Relaxed crystal structures

Cu2CdGeSe2S2 (C2), relaxed in HSE06:
{"group": "C2", "cell": {"a": 12.172, "b": 5.649, "c": 5.66, "beta": 116.97}, "sites": [["Cu", "4c", 0.2503, 0, 0.2785], ["Cd", "2a", 0, 0.4968, 0], ["Ge", "2b", 0, 0.0148, 0.5], ["Se", "4c", 0.1357, 0.7788, 0.8623], ["S", "4c", 0.1281, 0.2331, 0.4]]}

Cs2Cu2GeSe4 (Ibam), relaxed in HSE06:
{"group": "Ibam", "cell": {"a": 5.888, "b": 11.875, "c": 14.491}, "sites": [["Cs", "8j", 0.2232, 0.3748, 0], ["Cu", "8g", 0, 0.2757, 0.25], ["Ge", "4a", 0, 0, 0.25], ["Se", "16k", 0.2158, 0.1242, 0.1558]]}

CsCuGeSe3 (P4cc), relaxed in HSE06:
{"group": "P4cc", "cell": {"a": 9.12, "c": 19.009}, "sites": [["Cs", "2a", 0, 0, 0.109], ["Cs", "2a", 0, 0, 0.8986], ["Cs", "2b", 0.5, 0.5, 0.2695], ["Cs", "2b", 0.5, 0.5, 0.0452], ["Cu", "8d", 0.6428, 0.0077, 0.2493], ["Ge", "4c", 0, 0.5, 0.0845], ["Ge", "4c", 0, 0.5, 0.9124], ["Se", "8d", 0.3587, 0.1337, -0.0015], ["Se", "8d", 0.6442, 0.1591, 0.1525], ["Se", "8d", 0.6514, 0.1498, 0.8437]]}

CsCuGeTe3 (P4cc), relaxed in HSE06:
{"group": "P4cc", "cell": {"a": 9.55, "c": 20.546}, "sites": [["Cs", "2a", 0, 0, 0.109], ["Cs", "2a", 0, 0, 0.9006], ["Cs", "2b", 0.5, 0.5, 0.2666], ["Cs", "2b", 0.5, 0.5, 0.0509], ["Cu", "8d", 0.6371, 0.0121, 0.2515], ["Ge", "4c", 0, 0.5, 0.0857], ["Ge", "4c", 0, 0.5, 0.9139], ["Te", "8d", 0.3492, 0.1386, 0.9997], ["Te", "8d", 0.6477, 0.1689, 0.1555], ["Te", "8d", 0.6543, 0.1578, 0.8424]]}

RbCuGeS3 (P4cc), relaxed in HSE06:
{"group": "P4cc", "cell": {"a": 8.451, "c": 18.144}, "sites": [["Rb", "2a", 0, 0, 0.109], ["Rb", "2a", 0, 0, 0.9065], ["Rb", "2b", 0.5, 0.5, 0.2811], ["Rb", "2b", 0.5, 0.5, 0.057], ["Cu", "8d", 0.6547, 0.0069, 0.2542], ["Ge", "4c", 0, 0.5, 0.0896], ["Ge", "4c", 0, 0.5, 0.9178], ["S", "8d", 0.3606, 0.1376, 0.0038], ["S", "8d", 0.65, 0.157, 0.1567], ["S", "8d", 0.657, 0.148, 0.8501]]}

RbTlCu2Ge2S6 (P4cc), relaxed in HSE06:
{"group": "P4cc", "cell": {"a": 8.3, "c": 18.126}, "sites": [["Rb", "2a", 0, 0, 0.109], ["Rb", "2a", 0, 0, 0.9098], ["Tl", "2b", 0.5, 0.5, 0.2893], ["Tl", "2b", 0.5, 0.5, 0.0744], ["Cu", "8d", 0.6571, 0.0044, 0.2573], ["Ge", "4c", 0, 0.5, 0.0929], ["Ge", "4c", 0, 0.5, 0.9211], ["S", "8d", 0.3598, 0.1422, 0.007], ["S", "8d", 0.6517, 0.1598, 0.1605], ["S", "8d", 0.656, 0.1546, 0.8529]]}

CsTlCu2Ge2Se6 (P4cc), relaxed in HSE06:
{"group": "P4cc", "cell": {"a": 8.731, "c": 18.905}, "sites": [["Cs", "2a", 0, 0, 0.109], ["Cs", "2a", 0, 0, 0.9044], ["Tl", "2b", 0.5, 0.5, 0.28], ["Tl", "2b", 0.5, 0.5, 0.0687], ["Cu", "8d", 0.6482, 0.0074, 0.254], ["Ge", "4c", 0, 0.5, 0.0897], ["Ge", "4c", 0, 0.5, 0.9168], ["Se", "8d", 0.3564, 0.1443, 0.0034], ["Se", "8d", 0.6442, 0.1713, 0.1585], ["Se", "8d", 0.65, 0.1638, 0.8467]]}

Cs3TlCu4Ge4Se12 (P4cc), relaxed in HSE06:
{"group": "P4cc", "cell": {"a": 8.931, "c": 19.022}, "sites": [["Cs", "2a", 0, 0, 0.109], ["Cs", "2a", 0, 0, 0.9056], ["Cs", "2b", 0.5, 0.5, 0.2681], ["Tl", "2b", 0.5, 0.5, 0.0511], ["Cu", "8d", 0.6454, 0.0147, 0.2487], ["Ge", "4c", 0, 0.5, 0.0834], ["Ge", "4c", 0, 0.5, 0.9115], ["Se", "8d", 0.3633, 0.1451, 0.9977], ["Se", "8d", 0.6444, 0.1657, 0.1506], ["Se", "8d", 0.6566, 0.1486, 0.842]]}

Cs2RbTlCu4Ge4Se12 (P4cc), relaxed in HSE06:
{"group": "P4cc", "cell": {"a": 8.835, "c": 18.962}, "sites": [["Cs", "2a", 0, 0, 0.109], ["Cs", "2a", 0, 0, 0.9048], ["Rb", "2b", 0.5, 0.5, 0.2716], ["Tl", "2b", 0.5, 0.5, 0.0543], ["Cu", "8d", 0.6468, 0.0136, 0.2509], ["Ge", "4c", 0, 0.5, 0.086], ["Ge", "4c", 0, 0.5, 0.9133], ["Se", "8d", 0.3599, 0.1446, -0.0001], ["Se", "8d", 0.6441, 0.1694, 0.1536], ["Se", "8d", 0.6539, 0.155, 0.8435]]}

CsCuGeSe3 (P2221), relaxed in HSE06:
{"group": "P222_1", "cell": {"a": 5.73, "b": 10.099, "c": 5.652}, "sites": [["Cs", "2b", 0.2537, 0.5, 0], ["Cu", "2d", 0.5, 0.8549, 0.25], ["Ge", "2c", 0, 0.14, 0.25], ["Se", "2a", 0.25, 0, 0], ["Se", "4e", 0.2435, 0.27, 0.4836]]}

CsCuGeSe3 (Fddd), relaxed in HSE06:
{"group": "Fddd", "origin": 2, "cell": {"a": 18.601, "b": 14.932, "c": 25.33}, "sites": [["Cs", "32h", 0.4529, 0.113, 0.3089], ["Cu", "16g", 0.125, 0.125, 0.1776], ["Cu", "16g", 0.125, 0.125, 0.6788], ["Ge", "16e", 0.2882, 0.125, 0.125], ["Ge", "16e", 0.4617, 0.125, 0.125], ["Se", "32h", 0.2234, 0.033, 0.1814], ["Se", "32h", 0.3765, 0.2101, 0.175], ["Se", "32h", 0.5282, 0.0317, 0.1811]]}

CsCuGeSe3 (P4212), relaxed in HSE06:
{"group": "P42_12", "cell": {"a": 9.19, "c": 19.062}, "sites": [["Cs", "2c", 0, 0.5, 0.8593], ["Cs", "2c", 0, 0.5, 0.076], ["Cs", "2c", 0, 0.5, 0.3007], ["Cs", "2c", 0, 0.5, 0.5696], ["Cu", "8g", 0.1407, -0.014, 0.2524], ["Ge", "4d", 0, 0, 0.0861], ["Ge", "4d", 0, 0, 0.4151], ["Se", "4e", 0.1367, 0.1367, 0], ["Se", "4f", 0.3632, 0.3632, 0.5], ["Se", "8g", 0.142, 0.8419, 0.1538], ["Se", "8g", 0.1591, 0.14, 0.3465]]}
